Relaxed surfaces of Zr3Si (P42/n)

Miller indices refer to the conventional cell with roughly a = 11.0 Å, c = 5.4 Å. A slab's termination, or an adsorbate's site, needn't be the most stable one. Unless it was free, the lattice is the bulk crystal's, which may come from another functional.

A (301) slab (32 Si and 96 Zr atoms), relaxed in r2SCAN:
128
Lattice="11.0251 0 0 0 19.7039 0 0 0 27.7052" pbc="T T F"
Si 5.929 15.024 7.649
Zr 10.263 2.694 8.335
Zr 4.797 12.632 8.291
Zr 8.444 14.283 8.28
Si 2.432 11.186 8.408
Zr 9.81 17.542 8.534
Zr 9.599 9.102 8.711
Zr 7.996 0.599 8.823
Zr 9.058 5.707 8.783
Si 0.423 7.106 8.803
Zr 3.991 18.993 8.841
Si 3.188 4.086 8.914
Zr 3.684 15.69 8.999
Zr 6.75 17.263 8.972
Zr 10.786 11.919 9.091
Zr 5.045 2.057 9.209
Si 7.736 3.238 9.434
Zr 5.721 5.159 9.354
Zr 0.273 15.11 9.437
Si 10.55 0.303 9.715
Zr 4.36 9.795 9.727
Zr 2.947 6.698 9.921
Zr 7.403 11.508 9.86
Zr 1.82 1.859 10.019
Zr 7.211 7.85 10.014
Zr 0.676 4.643 10.14
Zr 1.266 9.462 10.186
Zr 1.569 18.107 10.265
Zr 2.429 13.006 10.413
Zr 6.308 14.382 10.404
Si 8.721 15.912 10.386
Si 6.008 19.515 10.566
Si 5.003 12.08 11.081
Zr 10.223 7.254 11.239
Zr 8.571 18.63 11.243
Zr 9.741 2.416 11.321
Zr 4.699 17.214 11.334
Zr 9.487 13.479 11.432
Si 2.248 15.685 11.373
Zr 3.991 3.842 11.601
Zr 7.941 5.138 11.653
Zr 9.179 10.091 11.674
Si 0.503 11.568 11.823
Zr 3.646 0.499 11.853
Zr 6.752 2.104 11.857
Si 3.237 8.636 11.995
Zr 5.141 6.654 12.157
Zr 10.642 16.451 12.243
Zr 5.881 9.726 12.406
Zr 0.374 19.679 12.476
Si 10.539 4.82 12.733
Si 7.797 7.756 12.652
Zr 4.26 14.319 12.76
Zr 1.848 6.371 12.938
Zr 3.067 11.254 12.919
Zr 7.363 15.928 12.868
Zr 7.057 12.453 13.004
Zr 1.548 2.895 13.138
Si 8.717 0.705 13.335
Zr 1.216 13.965 13.307
Zr 0.819 9.173 13.448
Zr 6.271 18.929 13.392
Zr 2.415 17.491 13.477
Si 6.031 4.305 13.552
Zr 8.61 3.41 14.228
Si 4.994 16.596 14.154
Zr 4.754 1.973 14.313
Zr 10.206 11.729 14.258
Si 2.308 0.492 14.37
Zr 9.809 6.936 14.398
Zr 9.478 18.006 14.567
Zr 3.968 8.448 14.702
Zr 3.662 4.973 14.837
Zr 7.958 9.647 14.786
Zr 9.177 14.53 14.767
Zr 6.766 6.582 14.945
Si 0.486 16.081 14.972
Si 3.228 13.145 15.053
Zr 10.651 1.222 15.229
Zr 5.145 11.175 15.299
Zr 0.383 4.45 15.462
Zr 5.884 14.247 15.548
Si 7.788 12.265 15.711
Zr 4.273 18.797 15.848
Zr 7.379 0.698 15.852
Si 10.522 9.333 15.882
Zr 1.846 10.81 16.032
Zr 3.084 15.763 16.053
Zr 7.034 17.059 16.105
Si 8.777 5.216 16.332
Zr 1.538 7.422 16.273
Zr 6.326 3.687 16.371
Zr 1.284 18.485 16.384
Zr 2.454 2.272 16.462
Zr 0.802 13.648 16.466
Si 6.022 8.821 16.624
Si 5.018 1.386 17.139
Si 2.304 4.989 17.319
Zr 4.717 6.519 17.301
Zr 8.596 7.895 17.292
Zr 9.456 2.794 17.44
Zr 9.759 11.439 17.519
Zr 10.349 16.258 17.565
Zr 3.814 13.051 17.691
Zr 9.205 19.042 17.686
Zr 3.622 9.393 17.845
Zr 8.078 14.204 17.784
Si 0.475 0.894 17.991
Zr 6.665 11.106 17.979
Zr 10.752 5.791 18.268
Si 3.289 17.664 18.271
Zr 5.304 15.742 18.351
Zr 5.98 18.844 18.496
Zr 0.239 8.983 18.614
Zr 4.275 3.638 18.733
Zr 7.341 5.211 18.706
Si 7.837 16.815 18.791
Zr 3.029 0.598 18.882
Zr 7.034 1.908 18.864
Si 10.603 13.795 18.902
Zr 1.967 15.194 18.922
Zr 1.426 11.799 18.994
Zr 1.215 3.359 19.171
Si 8.593 9.715 19.297
Zr 2.581 6.619 19.425
Zr 6.228 8.27 19.414
Zr 0.762 18.207 19.37
Si 5.096 5.877 20.056

A (111) slab (24 Si and 72 Zr atoms), relaxed in r2SCAN:
96
Lattice="12.2957 0 0 2.41 12.0572 0 0 0 27.6506" pbc="T T F"
Zr 0.917 2.11 7.711
Zr 8.141 11.631 7.846
Zr 10.225 2.981 7.919
Zr 8.417 8.52 7.926
Si 10.822 7.198 8.02
Zr 10.898 10.098 8.124
Zr 2.753 5.322 8.171
Si 3.318 1.001 8.355
Zr 5.029 3.128 8.419
Zr 13.468 7.94 8.459
Si 2.919 10.077 8.501
Zr 6.126 6.055 8.63
Zr 5.852 10.301 8.683
Zr 10.912 0.026 8.793
Si 7.699 3.838 8.792
Zr 7.775 1.111 9.344
Zr 12.017 5.024 9.355
Zr 8.86 6.125 9.91
Zr 4.058 8.001 9.895
Si 11.972 2.288 9.982
Zr 2.424 3.107 10.148
Zr 1.362 0.044 10.214
Si 6.886 8.196 10.23
Si 4.294 5.145 10.35
Zr 8.777 10.307 10.518
Zr 11.234 8.152 10.572
Zr 4.772 0.798 10.697
Si 11.448 11.025 10.66
Zr 9.622 3.261 10.876
Zr 13.909 9.715 11
Zr 1.812 6.294 11.136
Zr 6.408 3.571 11.229
Zr 10.947 0.574 11.988
Zr 5.657 9.94 12.026
Zr 5.874 6.512 12.169
Zr 7.728 0.907 12.328
Zr 12.625 3.387 12.484
Si 8.326 5.21 12.504
Zr 8.548 8.081 12.59
Zr 11.001 5.914 12.669
Zr 2.602 1.085 12.915
Si 12.86 8.035 12.938
Si 3.205 11.073 12.863
Zr 3.694 4.156 12.966
Zr 3.45 8.235 13.184
Zr 10.935 10.039 13.216
Si 5.318 1.885 13.257
Zr 7.79 11.174 13.727
Zr 9.572 3.06 13.923
Si 9.633 0.293 14.394
Zr 6.426 4.195 14.435
Zr 1.616 6 14.467
Zr 12.349 1.092 14.735
Si 4.501 6.199 14.712
Zr 13.668 10.079 14.685
Si 1.861 3.162 14.788
Zr 6.36 8.32 14.982
Zr 8.814 6.154 15.061
Si 9.035 9.024 15.146
Zr 4.736 10.848 15.167
Zr 7.224 1.27 15.322
Zr 11.487 7.723 15.481
Zr 11.704 4.295 15.625
Zr 4.004 1.603 15.663
Zr 10.953 10.664 16.422
Zr 3.254 7.94 16.514
Zr 3.453 4.519 16.651
Zr 7.74 10.974 16.775
Zr 10.179 1.379 16.953
Si 5.913 3.21 16.991
Zr 8.585 3.928 17.133
Zr 6.128 6.082 17.078
Si 13.067 9.09 17.301
Zr 1.293 2.133 17.437
Si 10.476 6.038 17.42
Zr 2.642 11.128 17.502
Zr 8.502 8.109 17.741
Si 5.39 11.947 17.668
Zr 13.304 6.234 17.756
Zr 7.177 1.066 18.307
Zr 5.344 9.211 18.296
Zr 4.039 2.151 18.858
Si 9.663 10.397 18.859
Zr 11.51 3.934 18.968
Zr 11.235 8.179 19.021
Si 2.147 4.157 19.15
Zr 3.894 6.294 19.191
Zr 12.333 11.107 19.232
Si 11.633 1.177 19.296
Zr 6.463 4.137 19.526
Zr 2.313 8.912 19.48
Si 6.539 7.037 19.631
Zr 8.944 5.715 19.725
Zr 7.137 11.253 19.732
Zr 9.22 2.603 19.805
Zr 1.739 0.067 19.94

A (310) slab (24 Si and 72 Zr atoms), relaxed in r2SCAN:
96
Lattice="5.4436 0 0 0 34.8643 0 0 0 25.8682" pbc="T T F"
Zr 5.28 15.848 7.739
Zr 0.163 33.28 7.739
Si 2.505 15.936 8.263
Si 2.938 33.368 8.263
Zr 4.167 0.928 8.47
Zr 4.392 11.761 8.475
Zr 1.276 18.36 8.47
Zr 1.051 29.194 8.475
Zr 1.442 13.39 8.832
Zr 4.001 30.822 8.832
Si 0.197 7.54 9.142
Si 5.247 24.973 9.142
Zr 1.439 10.033 9.189
Zr 4.005 27.465 9.189
Zr 2.831 6.799 9.308
Zr 2.613 24.231 9.308
Si 0.15 2.911 9.729
Zr 2.852 3.614 9.743
Si 5.293 20.343 9.729
Zr 2.591 21.046 9.743
Zr 1.466 0.441 9.84
Zr 3.978 17.873 9.84
Zr 4.062 14.479 10.06
Zr 1.382 31.911 10.06
Zr 4.102 9.316 10.569
Zr 1.341 26.748 10.569
Si 2.894 11.931 10.665
Zr 1.131 16.008 10.702
Si 2.55 29.363 10.665
Zr 4.312 33.44 10.702
Zr 5.36 5.407 10.831
Zr 0.084 22.839 10.831
Zr 0.138 11.999 11.351
Zr 5.306 29.431 11.351
Zr 4.204 1.389 11.702
Si 2.576 5.499 11.695
Zr 1.24 18.821 11.702
Si 2.868 22.931 11.695
Zr 1.318 8.102 11.771
Zr 4.125 25.534 11.771
Zr 1.385 2.916 12.358
Zr 4.058 20.348 12.358
Si 5.242 14.483 12.688
Zr 3.972 16.961 12.679
Si 0.201 31.915 12.688
Zr 1.472 34.393 12.679
Zr 2.571 13.739 12.761
Zr 2.872 31.171 12.761
Zr 2.571 10.666 13.107
Zr 2.872 28.098 13.107
Zr 3.972 7.444 13.189
Si 5.242 9.922 13.181
Zr 1.472 24.876 13.189
Si 0.201 27.354 13.181
Zr 4.058 4.057 13.511
Zr 1.385 21.489 13.511
Zr 1.318 16.303 14.097
Zr 4.125 33.735 14.097
Si 2.868 1.474 14.174
Zr 1.24 5.584 14.166
Si 2.576 18.906 14.174
Zr 4.204 23.016 14.166
Zr 0.138 12.406 14.517
Zr 5.306 29.838 14.517
Zr 0.084 1.566 15.038
Zr 5.36 18.998 15.038
Zr 1.131 8.397 15.167
Si 2.894 12.474 15.204
Zr 4.312 25.829 15.167
Si 2.55 29.906 15.204
Zr 4.102 15.089 15.299
Zr 1.341 32.521 15.299
Zr 4.062 9.926 15.809
Zr 1.382 27.358 15.809
Zr 3.978 6.532 16.028
Zr 1.466 23.964 16.028
Zr 2.591 3.359 16.125
Si 5.293 4.062 16.139
Zr 2.852 20.791 16.125
Si 0.15 21.494 16.139
Zr 2.613 0.174 16.56
Zr 2.831 17.606 16.56
Zr 1.439 14.372 16.679
Si 0.197 16.865 16.726
Zr 4.005 31.804 16.679
Si 5.247 34.297 16.726
Zr 1.442 11.015 17.037
Zr 4.001 28.447 17.037
Zr 1.276 6.045 17.398
Zr 4.392 12.644 17.393
Zr 4.167 23.477 17.398
Zr 1.051 30.076 17.393
Si 2.505 8.469 17.605
Si 2.938 25.901 17.605
Zr 5.28 8.557 18.129
Zr 0.163 25.989 18.129
